Relaxed point defects in CsGaSi2Sb4Se12 (Cc)

Each is one defect in a periodic cell, named by the atoms that it adds and removes. Nearby atoms may have rearranged, and its site needn't be the most stable one. Unless it was free, the lattice is the bulk crystal's, which may come from another functional.

One Sb vacancy (Cs4Ga4Sb15Se48Si8, charge -3), loosely relaxed in r2SCAN+rVV10:
79
Lattice="-14.7796 0 -0.0047 0 14.8135 0 -7.3746 7.4068 -10.7087" pbc="T T T"
Cs -7.351 18.341 -10.652
Si -16.616 16.617 -10.649
Se -10.811 20.204 -9.662
Se -11.241 9.338 -9.626
Se -18.061 12.838 -9.567
Se -11.317 12.978 -9.542
Se -10.804 16.587 -9.472
Se -18.634 16.827 -9.51
Se -18.775 20.536 -9.413
Se -18.269 9.311 -9.347
Se -7.482 9.35 -9.259
Se -14.756 20.188 -9.19
Se -7.16 12.621 -9.102
Se -14.919 16.975 -9.094
Sb -14.856 14.473 -8.49
Sb -7.428 6.919 -8.269
Sb -14.767 7.798 -8.345
Sb -7.346 15.035 -8.251
Si -11.116 14.768 -8.13
Si -18.529 7.499 -8.005
Sb -10.624 11.145 -7.8
Sb -11.476 18.521 -7.849
Sb -18.867 11.251 -7.706
Sb -18.162 18.629 -7.715
Se -13.05 11.092 -6.981
Se -5.819 18.493 -6.944
Se -16.392 11.23 -6.767
Se -12.905 15.056 -6.765
Se -9.089 18.552 -6.834
Se -16.708 7.259 -6.657
Se -9.369 14.468 -6.691
Se -9.294 7.468 -6.594
Se -5.546 7.665 -6.597
Se -13.068 7.179 -6.52
Se -16.566 14.979 -6.523
Se -5.74 14.532 -6.316
Cs -14.763 3.837 -5.384
Ga -12.852 9.298 -5.399
Si -16.61 13.002 -5.367
Si -9.192 5.504 -5.327
Ga -5.603 16.725 -5.319
Cs -7.34 10.543 -4.888
Se -11.332 5.417 -4.384
Se -3.415 16.83 -4.313
Se -10.738 9.309 -4.238
Se -3.811 12.904 -4.209
Se -3.221 5.601 -4.06
Se -3.839 9.129 -4.064
Se -11.421 16.521 -4.118
Se -10.836 12.954 -4.006
Se -7.603 5.521 -3.87
Se -14.863 12.862 -3.893
Se -14.607 9.586 -3.778
Se -7.38 17.007 -3.721
Sb -14.835 15.291 -2.952
Sb -14.617 7.164 -2.909
Sb -7.422 14.543 -2.945
Si -11.135 14.779 -2.67
Si -3.689 7.34 -2.584
Sb -10.705 3.711 -2.547
Sb -4.044 3.735 -2.484
Sb -11.445 10.956 -2.402
Sb -3.313 11.042 -2.409
Se -13.105 3.801 -1.62
Se -5.75 11.117 -1.6
Se -1.613 3.566 -1.439
Se -5.453 6.985 -1.386
Se -9.069 11.02 -1.367
Se -1.799 7.65 -1.274
Se -12.959 14.525 -1.307
Se -9.383 15.117 -1.261
Se -1.827 14.639 -1.151
Se -12.915 7.714 -1.061
Se -5.68 15.097 -1.139
Se -9.009 7.271 -0.891
Cs -7.361 3.827 -0.245
Ga -5.571 12.958 -0.058
Si -1.873 1.815 -0.009
Ga -12.794 5.565 -0.003

One Sb vacancy (Cs4Ga4Sb15Se48Si8, charge -2, atomic moments summing to 0.6 μB), loosely relaxed in r2SCAN+rVV10:
79
Lattice="-14.7796 0 -0.0047 0 14.8135 0 -7.3746 7.4068 -10.7087" pbc="T T T"
Si -9.242 9.201 -10.704
Ga -20.223 12.979 -10.708
Cs -22.123 18.351 -10.683
Se -11.231 9.33 -9.596
Se -18.1 12.836 -9.589
Se -18.633 16.824 -9.584
Se -10.739 20.262 -9.593
Se -11.357 13.064 -9.546
Se -18.74 20.525 -9.456
Se -18.233 9.299 -9.372
Se -10.79 16.657 -9.413
Se -7.481 9.328 -9.236
Se -14.923 16.948 -9.155
Se -7.229 12.619 -9.114
Se -14.668 20.148 -9.146
Sb -14.883 14.461 -8.499
Sb -14.712 7.759 -8.309
Sb -7.373 15.034 -8.259
Sb -7.394 6.901 -8.247
Si -11.142 14.825 -8.09
Si -18.48 7.477 -8.036
Sb -10.685 11.2 -7.824
Sb -18.144 18.603 -7.779
Sb -11.441 18.6 -7.777
Sb -18.884 11.232 -7.734
Se -13.11 11.091 -7.002
Se -5.807 18.437 -7.012
Se -16.417 11.232 -6.784
Se -12.953 15.079 -6.75
Se -16.684 7.223 -6.661
Se -9.389 14.496 -6.666
Se -9.04 18.574 -6.749
Se -5.499 7.656 -6.627
Se -16.6 14.983 -6.553
Se -13.048 7.166 -6.447
Se -9.104 7.496 -6.393
Se -5.758 14.486 -6.341
Cs -14.749 3.819 -5.398
Ga -12.889 9.317 -5.379
Si -16.629 13.009 -5.389
Ga -5.579 16.685 -5.367
Si -9.113 5.5 -5.227
Cs -7.326 10.802 -4.982
Se -10.757 9.378 -4.269
Se -3.407 16.796 -4.325
Se -11.184 5.491 -4.22
Se -3.819 12.904 -4.21
Se -3.241 5.559 -4.08
Se -3.876 9.144 -4.117
Se -11.424 16.559 -4.104
Se -10.836 12.974 -4.026
Se -14.869 12.882 -3.929
Se -7.424 5.256 -3.776
Se -14.666 9.595 -3.774
Se -7.382 16.953 -3.783
Sb -14.843 15.303 -2.975
Sb -14.708 7.174 -2.906
Sb -7.417 14.525 -2.903
Si -3.734 7.339 -2.685
Si -11.153 14.788 -2.688
Sb -4.053 3.669 -2.49
Sb -10.704 3.664 -2.442
Sb -11.433 10.994 -2.401
Sb -3.283 11.031 -2.444
Se -13.129 3.807 -1.626
Se -5.609 7.004 -1.565
Se -5.691 11.139 -1.573
Se -1.631 3.546 -1.436
Se -9.037 11.011 -1.417
Se -1.925 7.656 -1.284
Se -12.977 14.518 -1.329
Se -9.399 15.099 -1.262
Se -1.824 14.633 -1.162
Se -13.018 7.723 -1.054
Se -5.691 15.125 -1.1
Se -9.067 7.241 -0.942
Cs -7.365 3.742 -0.094
Si -9.242 9.197 -0.004
Ga -5.498 12.975 -0.023

One interstitial Se atom (Cs4Ga4Sb16Se49Si8, charge -2), relaxed in r2SCAN+rVV10:
81
Lattice="-14.7796 0 -0.0047 0 14.8135 0 -7.3746 7.4068 -10.7087" pbc="T T T"
Cs -14.736 11.097 -10.685
Cs -7.393 18.345 -10.671
Si -9.15 9.147 -10.596
Ga -12.963 20.393 -10.592
Se -18.562 18.111 -10.465
Se -18.104 12.438 -9.997
Se -11.331 13.018 -9.631
Se -11.116 9.233 -9.456
Se -10.759 16.64 -9.524
Se -14.915 16.872 -9.481
Se -10.82 20.234 -9.518
Se -7.328 9.275 -9.202
Se -18.174 9.282 -9.053
Se -7.147 12.528 -9.07
Se -14.863 20.106 -9.128
Se -18.851 20.763 -8.999
Se -17.98 15.376 -8.873
Sb -14.874 7.726 -8.278
Sb -15.283 14.592 -8.301
Sb -7.234 14.98 -8.256
Sb -7.075 6.835 -8.21
Si -11.144 14.806 -8.211
Sb -18.089 17.974 -7.917
Sb -10.658 11.235 -7.826
Sb -11.485 18.449 -7.8
Sb -18.788 11.404 -7.738
Si -18.48 7.575 -7.577
Se -13.11 11.139 -7.081
Se -5.775 18.119 -7.119
Se -12.91 15.123 -6.864
Se -16.335 11.568 -6.776
Se -9.358 14.503 -6.791
Se -9.084 18.367 -6.756
Se -13.019 7.137 -6.613
Se -9.174 7.318 -6.634
Se -16.588 7.324 -6.337
Se -5.615 7.89 -6.326
Se -5.749 14.377 -6.224
Se -16.243 15.268 -5.93
Ga -12.875 9.274 -5.568
Cs -14.846 3.924 -5.432
Si -9.243 5.404 -5.424
Cs -7.316 11.183 -5.344
Ga -5.624 16.597 -5.269
Si -16.482 13.136 -5.132
Se -10.603 9.385 -4.753
Se -11.29 5.375 -4.371
Se -3.481 16.852 -4.171
Se -10.651 13.062 -4.134
Se -11.431 16.416 -4.088
Se -3.443 5.565 -3.962
Se -3.84 9.289 -4.044
Se -3.709 13.015 -4.043
Se -7.57 5.281 -3.888
Se -14.506 9.579 -3.806
Se -14.741 12.791 -3.706
Se -7.407 16.88 -3.686
Sb -7.571 7.848 -3.106
Sb -14.697 7.168 -2.945
Sb -11.172 10.903 -2.773
Sb -7.368 14.477 -2.766
Sb -14.656 15.238 -2.802
Si -3.744 7.448 -2.68
Si -11.061 14.711 -2.613
Sb -10.781 3.593 -2.517
Sb -4.104 3.652 -2.296
Sb -3.245 11.148 -2.283
Se -8.714 10.603 -1.923
Se -13.255 3.732 -1.821
Se -5.693 11.267 -1.59
Se -5.629 7.243 -1.401
Se -1.65 3.512 -1.343
Se -9.289 7.176 -1.293
Se -1.919 7.674 -1.299
Se -12.803 14.364 -1.188
Se -9.355 15.022 -1.151
Se -13.058 7.654 -1.026
Se -1.701 14.574 -1.024
Se -5.696 15.163 -0.926
Ga -12.968 5.425 -0.134
Si -9.47 9.155 -0.05

One interstitial Se atom (Cs4Ga4Sb16Se49Si8, charge -1, atomic moments summing to 0.6 μB), loosely relaxed in r2SCAN+rVV10:
81
Lattice="-14.7796 0 -0.0047 0 14.8135 0 -7.3746 7.4068 -10.7087" pbc="T T T"
Cs -14.686 11.039 -10.704
Si -16.839 16.403 -10.668
Ga -12.934 20.364 -10.654
Si -9.179 9.215 -10.649
Se -18.818 17.616 -10.227
Se -18.128 12.402 -9.962
Se -10.788 20.245 -9.58
Se -11.163 9.286 -9.524
Se -11.343 13.069 -9.547
Se -10.755 16.661 -9.491
Se -14.947 16.797 -9.378
Se -18.16 9.265 -9.167
Se -7.393 9.357 -9.209
Se -18.669 20.669 -9.233
Se -7.163 12.608 -9.068
Se -14.777 20.059 -9.124
Se -17.792 14.958 -8.927
Sb -7.272 6.919 -8.261
Sb -14.805 7.677 -8.287
Sb -7.238 15.063 -8.278
Sb -15.115 14.46 -8.25
Si -11.1 14.857 -8.125
Sb -18.155 18.479 -7.882
Sb -10.712 11.221 -7.808
Sb -11.469 18.515 -7.811
Si -18.448 7.525 -7.727
Sb -18.82 11.3 -7.706
Se -13.157 11.081 -7.065
Se -5.774 18.404 -6.98
Se -16.377 11.494 -6.77
Se -12.84 15.197 -6.759
Se -9.053 18.476 -6.798
Se -9.289 14.554 -6.742
Se -9.212 7.425 -6.603
Se -13.022 7.118 -6.538
Se -5.571 7.811 -6.479
Se -16.618 7.243 -6.424
Se -5.694 14.49 -6.288
Se -16.25 15.196 -5.968
Ga -12.901 9.27 -5.49
Cs -14.741 3.819 -5.399
Si -9.233 5.464 -5.412
Cs -7.383 11.246 -5.285
Ga -5.552 16.69 -5.298
Si -16.54 13.092 -5.138
Se -10.677 9.406 -4.582
Se -11.254 5.41 -4.329
Se -3.422 16.848 -4.184
Se -3.901 9.243 -4.068
Se -10.662 13.029 -4.1
Se -3.775 12.978 -4.071
Se -11.353 16.471 -4.1
Se -3.444 5.578 -3.986
Se -7.501 5.36 -3.945
Se -14.618 9.547 -3.817
Se -14.813 12.754 -3.684
Se -7.341 16.94 -3.703
Sb -7.512 7.879 -3.081
Sb -14.75 7.134 -2.969
Sb -14.675 15.228 -2.856
Sb -7.343 14.519 -2.836
Si -3.741 7.432 -2.675
Sb -11.258 10.957 -2.62
Si -11.035 14.738 -2.646
Sb -10.716 3.614 -2.495
Sb -4.076 3.659 -2.326
Sb -3.301 11.103 -2.32
Se -13.196 3.686 -1.783
Se -8.85 10.639 -1.695
Se -5.739 11.209 -1.6
Se -1.629 3.581 -1.37
Se -5.609 7.211 -1.378
Se -9.232 7.129 -1.318
Se -1.932 7.667 -1.285
Se -12.799 14.403 -1.24
Se -9.313 15.044 -1.191
Se -13.051 7.631 -1.099
Se -1.724 14.635 -1.07
Se -5.668 15.128 -0.983
Ga -13.006 5.434 -0.153
Cs -0.134 11.003 -0.034

One interstitial Cs atom (Cs5Ga4Sb16Se48Si8, charge +1), loosely relaxed in r2SCAN+rVV10:
81
Lattice="-14.7796 0 -0.0047 0 14.8135 0 -7.3746 7.4068 -10.7087" pbc="T T T"
Si -9.199 9.244 -10.666
Cs -14.662 10.999 -10.657
Ga -12.874 20.353 -10.688
Se -18.088 12.321 -10.056
Se -18.641 17.265 -10.087
Se -11.41 13.044 -9.581
Se -10.73 20.256 -9.588
Se -11.182 9.306 -9.539
Se -10.731 16.697 -9.47
Se -18.777 20.54 -9.403
Se -18.061 9.111 -9.284
Se -14.95 16.839 -9.254
Se -7.413 9.38 -9.23
Se -14.65 20.011 -9.089
Se -7.116 12.648 -8.991
Sb -7.383 6.94 -8.303
Sb -14.781 7.63 -8.266
Sb -14.766 14.403 -8.278
Si -11.131 14.848 -8.219
Sb -7.499 15.08 -8.165
Cs -18.65 14.781 -8.035
Si -18.471 7.383 -7.872
Sb -18.075 18.617 -7.857
Sb -18.766 11.098 -7.846
Sb -10.698 11.214 -7.817
Sb -11.405 18.592 -7.775
Se -5.728 18.317 -7.054
Se -13.126 11.088 -7.023
Se -16.327 11.393 -6.857
Se -12.858 15.19 -6.772
Se -8.98 18.593 -6.769
Se -9.498 14.449 -6.703
Se -5.553 7.694 -6.587
Se -16.683 7.024 -6.527
Se -13.039 7.12 -6.461
Se -9.202 7.541 -6.54
Se -16.105 15.097 -6.082
Se -6.288 14.527 -5.903
Si -9.233 5.566 -5.37
Ga -12.912 9.28 -5.43
Cs -7.366 11.106 -5.358
Cs -14.735 3.824 -5.323
Si -16.501 12.983 -5.219
Ga -5.683 16.772 -5.189
Se -10.724 9.431 -4.418
Se -11.235 5.487 -4.272
Se -3.77 12.909 -4.223
Se -11.406 16.506 -4.153
Se -3.474 16.765 -4.218
Se -3.957 9.144 -4.123
Se -10.77 13.05 -4.102
Se -3.458 5.522 -4.006
Se -7.479 5.445 -3.912
Se -14.682 9.54 -3.812
Se -14.819 12.749 -3.7
Se -7.367 17.093 -3.505
Sb -14.763 7.128 -2.957
Sb -7.419 7.884 -3.02
Sb -14.758 15.244 -2.876
Sb -7.413 14.603 -2.78
Si -3.727 7.37 -2.69
Si -11.108 14.794 -2.678
Sb -11.376 11.059 -2.556
Sb -10.741 3.607 -2.505
Sb -3.285 11.037 -2.443
Sb -4.072 3.597 -2.342
Se -13.218 3.695 -1.792
Se -8.871 11.064 -1.711
Se -5.688 11.178 -1.613
Se -1.639 3.611 -1.377
Se -5.566 7.143 -1.346
Se -1.95 7.658 -1.287
Se -12.876 14.476 -1.27
Se -9.216 7.342 -1.206
Se -9.422 15.127 -1.191
Se -13.063 7.623 -1.087
Se -1.788 14.66 -1.088
Se -5.7 15.14 -0.941
Si -9.176 9.391 -0.197
Ga -12.984 5.419 -0.141
Cs -14.791 11.029 -0.077

One interstitial Ga atom (Cs4Ga5Sb16Se48Si8, charge +3), loosely relaxed in r2SCAN+rVV10:
81
Lattice="-14.7796 0 -0.0047 0 14.8135 0 -7.3746 7.4068 -10.7087" pbc="T T T"
Si -9.223 9.302 -10.7
Ga -12.888 20.268 -10.695
Se -11.241 9.392 -9.628
Se -10.722 20.24 -9.635
Se -18.648 20.428 -9.562
Se -18.281 12.804 -9.462
Se -18.467 16.727 -9.482
Se -18.124 9.267 -9.424
Se -11.447 13.178 -9.359
Se -14.697 16.614 -9.324
Se -10.78 16.675 -9.301
Se -7.476 9.447 -9.23
Se -7.422 12.722 -9.108
Se -14.589 19.881 -9.032
Sb -7.56 15.184 -8.456
Sb -14.484 14.187 -8.403
Sb -7.455 7.001 -8.349
Sb -14.725 7.52 -8.288
Si -18.491 7.4 -8.15
Ga -18.467 14.761 -8.033
Si -11.071 14.915 -7.901
Sb -10.822 11.166 -7.759
Sb -11.372 18.685 -7.717
Sb -18.919 10.949 -7.619
Sb -17.921 18.825 -7.632
Se -13.266 10.983 -7.051
Se -5.596 18.617 -6.976
Se -5.497 7.707 -6.76
Se -8.914 18.662 -6.809
Se -16.783 7.002 -6.69
Se -16.499 11.077 -6.682
Se -9.262 14.615 -6.552
Se -5.642 14.692 -6.599
Se -16.504 14.862 -6.564
Se -12.919 15.113 -6.556
Se -9.152 7.59 -6.468
Se -13.096 7.078 -6.367
Si -9.16 5.578 -5.356
Ga -12.991 9.255 -5.379
Ga -5.43 16.852 -5.359
Cs -7.53 11.126 -5.275
Si -16.74 12.876 -5.303
Cs -14.582 3.846 -5.185
Se -10.809 9.365 -4.337
Se -3.972 12.877 -4.258
Se -3.262 16.81 -4.343
Se -11.156 5.501 -4.224
Se -4.092 9.088 -4.117
Se -11.363 16.542 -4.089
Se -3.331 5.561 -4.027
Se -10.822 12.915 -4.008
Se -7.409 5.385 -3.908
Se -14.961 12.877 -3.899
Se -7.267 16.892 -3.842
Se -14.733 9.598 -3.748
Sb -7.398 7.785 -2.944
Sb -7.332 14.492 -2.885
Sb -14.848 15.314 -2.908
Sb -14.784 7.209 -2.844
Si -3.737 7.348 -2.676
Si -11.122 14.75 -2.678
Sb -10.633 3.651 -2.473
Sb -3.411 11.001 -2.466
Sb -3.973 3.593 -2.442
Sb -11.5 10.925 -2.446
Se -13.042 3.772 -1.564
Se -5.801 11.1 -1.606
Se -1.571 3.632 -1.441
Se -9.079 10.886 -1.365
Se -5.531 6.996 -1.314
Se -12.952 14.492 -1.321
Se -9.335 15.049 -1.285
Se -2.011 7.76 -1.243
Se -9.196 7.092 -1.144
Se -1.84 14.704 -1.116
Se -5.674 15.032 -1.02
Se -13.112 7.788 -0.946
Cs -7.3 3.438 -0.098
Cs -0.082 11.169 -0.103
Ga -13.07 5.582 -0.019
Si -9.118 9.063 -0.024

One interstitial Ga atom (Cs4Ga5Sb16Se48Si8, charge +1), loosely relaxed in r2SCAN+rVV10:
81
Lattice="-14.7796 0 -0.0047 0 14.8135 0 -7.3746 7.4068 -10.7087" pbc="T T T"
Si -9.272 9.221 -10.684
Cs -7.355 18.375 -10.658
Ga -12.877 20.323 -10.707
Se -18.37 16.971 -9.784
Se -18.197 12.76 -9.679
Se -11.268 9.331 -9.587
Se -10.729 20.244 -9.598
Se -11.412 13.1 -9.496
Se -18.738 20.478 -9.466
Se -18.2 9.254 -9.416
Se -10.747 16.659 -9.367
Se -14.647 16.789 -9.399
Se -7.491 9.349 -9.248
Se -14.629 20.012 -9.062
Se -7.261 12.623 -9.024
Sb -14.782 14.383 -8.445
Ga -19.144 14.838 -8.352
Sb -7.432 6.925 -8.3
Sb -14.725 7.65 -8.295
Sb -7.242 15.053 -8.172
Si -18.495 7.444 -8.05
Si -11.116 14.847 -8.033
Sb -10.745 11.204 -7.817
Sb -11.402 18.604 -7.756
Sb -18.878 11.113 -7.74
Sb -18.014 18.664 -7.743
Se -13.173 11.081 -7.021
Se -5.677 18.274 -7.036
Se -16.442 11.221 -6.793
Se -8.976 18.583 -6.752
Se -16.726 7.157 -6.655
Se -5.528 7.687 -6.671
Se -16.811 14.97 -6.743
Se -12.996 15.118 -6.71
Se -9.428 14.489 -6.589
Se -9.19 7.533 -6.482
Se -13.103 7.158 -6.368
Se -5.985 14.392 -5.932
Ga -12.935 9.339 -5.38
Si -16.74 13.022 -5.426
Cs -14.68 3.88 -5.283
Si -9.212 5.539 -5.344
Cs -7.479 11.136 -5.306
Ga -5.554 16.676 -5.203
Se -10.763 9.393 -4.324
Se -11.201 5.486 -4.213
Se -3.87 12.87 -4.195
Se -3.342 16.79 -4.25
Se -3.92 9.135 -4.128
Se -14.9 13.03 -4.104
Se -10.91 12.961 -4.067
Se -11.447 16.528 -4.131
Se -3.331 5.537 -4.041
Se -7.439 5.387 -3.91
Se -14.643 9.698 -3.698
Se -7.351 16.997 -3.638
Sb -7.341 7.831 -3.054
Sb -14.726 7.256 -2.92
Sb -7.462 14.522 -2.889
Sb -14.9 15.367 -2.931
Si -3.667 7.362 -2.711
Si -11.201 14.76 -2.694
Sb -10.719 3.594 -2.473
Sb -4.031 3.62 -2.404
Sb -11.419 10.999 -2.444
Sb -3.237 11.018 -2.442
Se -13.165 3.729 -1.682
Se -8.9 11.098 -1.623
Se -5.656 11.131 -1.622
Se -1.633 3.606 -1.365
Se -5.503 7.062 -1.384
Se -13.034 14.467 -1.351
Se -1.94 7.672 -1.258
Se -9.476 15.092 -1.251
Se -9.154 7.328 -1.237
Se -1.881 14.658 -1.151
Se -5.737 15.057 -1.059
Se -13.066 7.697 -1
Si -8.993 9.349 -0.182
Ga -13.047 5.484 -0.073
Cs -7.321 3.518 -0.039

One interstitial Ga atom (Cs4Ga5Sb16Se48Si8, charge +2, atomic moments summing to 0.5 μB), loosely relaxed in r2SCAN+rVV10:
81
Lattice="-14.7796 0 -0.0047 0 14.8135 0 -7.3746 7.4068 -10.7087" pbc="T T T"
Si -9.228 9.258 -10.7
Si -16.534 16.569 -10.695
Ga -12.918 20.278 -10.688
Se -11.23 9.315 -9.604
Se -10.744 20.184 -9.641
Se -18.252 12.828 -9.461
Se -18.545 16.724 -9.475
Se -18.688 20.443 -9.544
Se -18.161 9.265 -9.427
Se -11.161 13.046 -9.377
Se -10.696 16.598 -9.312
Se -7.467 9.414 -9.245
Se -14.821 16.791 -9.241
Se -7.361 12.706 -9.097
Se -14.642 19.97 -9.044
Sb -14.229 14.278 -8.789
Sb -7.538 15.167 -8.426
Sb -7.464 6.984 -8.326
Sb -14.737 7.596 -8.273
Si -18.504 7.412 -8.127
Ga -18.433 14.768 -7.975
Si -11.011 14.813 -7.919
Sb -10.722 11.065 -7.727
Sb -11.368 18.592 -7.745
Sb -17.967 18.784 -7.659
Sb -18.915 10.983 -7.628
Se -13.184 11.032 -7.029
Se -5.624 18.602 -6.933
Se -8.931 18.661 -6.779
Se -16.784 7.042 -6.681
Se -5.515 7.699 -6.736
Se -16.511 11.1 -6.687
Se -12.904 15.005 -6.681
Se -5.64 14.682 -6.576
Se -9.163 7.598 -6.452
Se -9.213 14.598 -6.522
Se -16.546 14.902 -6.515
Se -13.096 7.099 -6.378
Ga -12.978 9.277 -5.387
Si -9.19 5.59 -5.336
Si -16.781 12.939 -5.344
Ga -5.416 16.827 -5.331
Cs -14.615 3.811 -5.247
Cs -7.51 11.132 -5.239
Se -10.826 9.348 -4.273
Se -4.005 12.852 -4.256
Se -3.267 16.805 -4.287
Se -11.187 5.504 -4.216
Se -4.089 9.088 -4.108
Se -11.393 16.552 -4.12
Se -3.344 5.543 -4.027
Se -10.852 12.931 -4.037
Se -7.447 5.403 -3.87
Se -15.004 12.865 -3.922
Se -14.751 9.583 -3.777
Se -7.267 16.907 -3.829
Sb -14.762 7.189 -2.884
Sb -7.372 7.811 -2.905
Sb -7.339 14.503 -2.889
Sb -14.872 15.288 -2.943
Si -3.72 7.339 -2.683
Si -11.14 14.764 -2.705
Sb -10.654 3.639 -2.481
Sb -3.439 11.016 -2.464
Sb -4.004 3.602 -2.415
Sb -11.548 10.966 -2.449
Se -13.053 3.777 -1.556
Se -5.837 11.117 -1.609
Se -1.589 3.601 -1.422
Se -9.148 10.97 -1.351
Se -5.502 6.997 -1.293
Se -1.977 7.714 -1.264
Se -12.964 14.501 -1.344
Se -9.358 15.062 -1.304
Se -9.162 7.168 -1.086
Se -1.84 14.668 -1.125
Se -13.09 7.774 -0.989
Se -5.684 15.044 -1.022
Cs -0.108 11.133 -0.111
Cs -7.304 3.463 -0.041
Ga -13.029 5.591 -0.01

One interstitial Si atom (Cs4Ga4Sb16Se48Si9, charge +4), loosely relaxed in r2SCAN+rVV10:
81
Lattice="-14.7796 0 -0.0047 0 14.8135 0 -7.3746 7.4068 -10.7087" pbc="T T T"
Si -9.259 12.983 -10.67
Ga -12.842 20.422 -10.615
Cs -14.977 10.975 -10.548
Si -9.136 9.307 -10.422
Se -18.702 16.731 -9.76
Se -18.294 12.813 -9.629
Se -10.679 20.332 -9.581
Se -10.697 16.749 -9.493
Se -18.738 20.469 -9.504
Se -11.2 13.007 -9.387
Se -18.151 9.163 -9.316
Se -11.114 9.286 -9.287
Se -7.38 12.924 -9.34
Se -14.928 16.796 -9.347
Se -7.346 9.497 -9.052
Se -14.609 20.035 -9.034
Sb -14.866 14.387 -8.393
Sb -7.383 6.989 -8.247
Sb -14.854 7.612 -8.152
Sb -7.283 15.442 -8.231
Si -10.985 15.001 -8.097
Si -18.503 7.345 -7.978
Sb -18.073 18.492 -7.947
Sb -18.865 11.124 -7.765
Sb -11.345 18.656 -7.78
Sb -10.668 10.966 -7.331
Se -13.202 11.158 -7.064
Se -5.709 18.294 -7.052
Se -16.446 11.225 -6.773
Se -12.855 15.032 -6.805
Se -8.916 18.654 -6.798
Se -9.234 14.721 -6.676
Se -5.503 7.594 -6.571
Se -16.787 6.947 -6.541
Se -5.695 14.393 -6.519
Se -16.577 14.977 -6.525
Se -9.153 7.57 -6.43
Se -13.183 7.175 -6.182
Cs -14.746 18.44 -5.561
Ga -5.292 16.521 -5.499
Ga -13.128 9.454 -5.377
Si -9.215 5.563 -5.338
Si -16.642 13 -5.339
Cs -7.242 11.166 -5.112
Se -10.837 9.531 -4.539
Se -11.241 5.458 -4.291
Se -3.85 12.87 -4.188
Se -11.268 16.562 -4.198
Se -3.27 16.705 -4.227
Se -10.642 13.052 -4.122
Se -3.71 5.356 -3.977
Se -3.927 9.007 -3.949
Se -14.894 12.884 -3.854
Se -7.521 5.384 -3.825
Se -6.981 17.049 -3.787
Se -14.856 9.599 -3.733
Sb -14.574 7.073 -3.344
Sb -14.714 15.326 -2.955
Sb -7.462 7.817 -2.928
Sb -7.196 14.608 -2.771
Si -10.998 14.833 -2.745
Si -3.933 7.16 -2.619
Sb -11.399 11.136 -2.557
Sb -4.593 3.306 -2.542
Sb -10.732 3.639 -2.487
Sb -3.355 11.064 -2.361
Se -13.211 3.706 -1.777
Se -5.763 11.271 -1.557
Se -9.014 10.989 -1.521
Se -13.001 7.669 -1.41
Se -12.814 14.518 -1.38
Se -1.799 3.682 -1.256
Se -1.949 7.45 -1.33
Se -9.271 15.137 -1.276
Se -5.673 7.018 -1.18
Se -9.316 7.226 -1.223
Se -1.744 14.88 -1.077
Se -5.658 15.251 -0.833
Ga -12.862 5.551 -0.314
Si -9.312 9.215 -0.11
Cs -14.691 11.22 -0.115

One interstitial Si atom (Cs4Ga4Sb16Se48Si9, charge +3, atomic moments summing to 0.5 μB), relaxed in r2SCAN+rVV10:
81
Lattice="-14.7796 0 -0.0047 0 14.8135 0 -7.3746 7.4068 -10.7087" pbc="T T T"
Si -9.222 12.908 -10.689
Cs -14.991 10.964 -10.599
Ga -12.858 20.396 -10.649
Si -9.143 9.271 -10.464
Se -18.649 16.727 -9.659
Se -18.345 12.819 -9.649
Se -10.688 20.262 -9.61
Se -11.223 12.954 -9.461
Se -18.71 20.5 -9.513
Se -7.46 12.905 -9.355
Se -10.667 16.671 -9.435
Se -18.156 9.209 -9.334
Se -11.116 9.224 -9.326
Se -14.883 16.783 -9.339
Se -7.356 9.485 -9.091
Se -14.605 20.03 -9.041
Sb -14.896 14.372 -8.399
Sb -7.382 6.989 -8.255
Sb -14.833 7.627 -8.202
Si -10.994 14.905 -8.061
Si -18.492 7.389 -8.001
Sb -7.38 15.768 -7.936
Sb -17.975 18.569 -7.922
Sb -18.886 11.157 -7.772
Sb -11.334 18.618 -7.773
Sb -10.682 11.006 -7.457
Se -13.203 11.14 -7.074
Se -5.559 18.436 -6.94
Se -16.467 11.233 -6.775
Se -12.888 14.968 -6.806
Se -8.913 18.663 -6.777
Se -16.767 7.017 -6.561
Se -5.497 7.655 -6.602
Se -9.305 14.529 -6.637
Se -5.665 14.472 -6.541
Se -16.586 14.984 -6.517
Se -9.161 7.592 -6.447
Se -13.161 7.177 -6.265
Ga -5.249 16.55 -5.473
Cs -14.724 18.447 -5.518
Ga -13.078 9.418 -5.389
Si -9.23 5.592 -5.338
Si -16.651 13.005 -5.34
Cs -7.27 11.223 -5.192
Se -10.823 9.524 -4.491
Se -11.258 5.472 -4.295
Se -3.853 12.862 -4.184
Se -11.294 16.548 -4.193
Se -3.229 16.712 -4.164
Se -10.704 13.013 -4.09
Se -3.703 5.386 -4.019
Se -3.893 9.028 -3.961
Se -14.896 12.88 -3.867
Se -7.526 5.414 -3.829
Se -6.997 17.051 -3.817
Se -14.827 9.595 -3.746
Sb -14.564 7.083 -3.283
Sb -14.718 15.319 -2.961
Sb -7.468 7.847 -2.925
Sb -7.224 14.627 -2.839
Si -11.022 14.819 -2.738
Si -3.908 7.175 -2.644
Sb -4.541 3.361 -2.535
Sb -10.776 3.641 -2.491
Sb -11.422 11.089 -2.514
Sb -3.336 11.068 -2.352
Se -13.247 3.695 -1.788
Se -5.758 11.238 -1.582
Se -9.025 10.984 -1.497
Se -12.987 7.643 -1.369
Se -12.835 14.519 -1.368
Se -1.844 3.638 -1.317
Se -1.942 7.408 -1.321
Se -9.273 15.147 -1.3
Se -5.651 7.046 -1.205
Se -9.289 7.229 -1.191
Se -1.726 14.822 -1.083
Se -5.66 15.211 -0.898
Ga -12.981 5.515 -0.257
Si -9.298 9.22 -0.069
Cs -14.633 11.147 -0.057
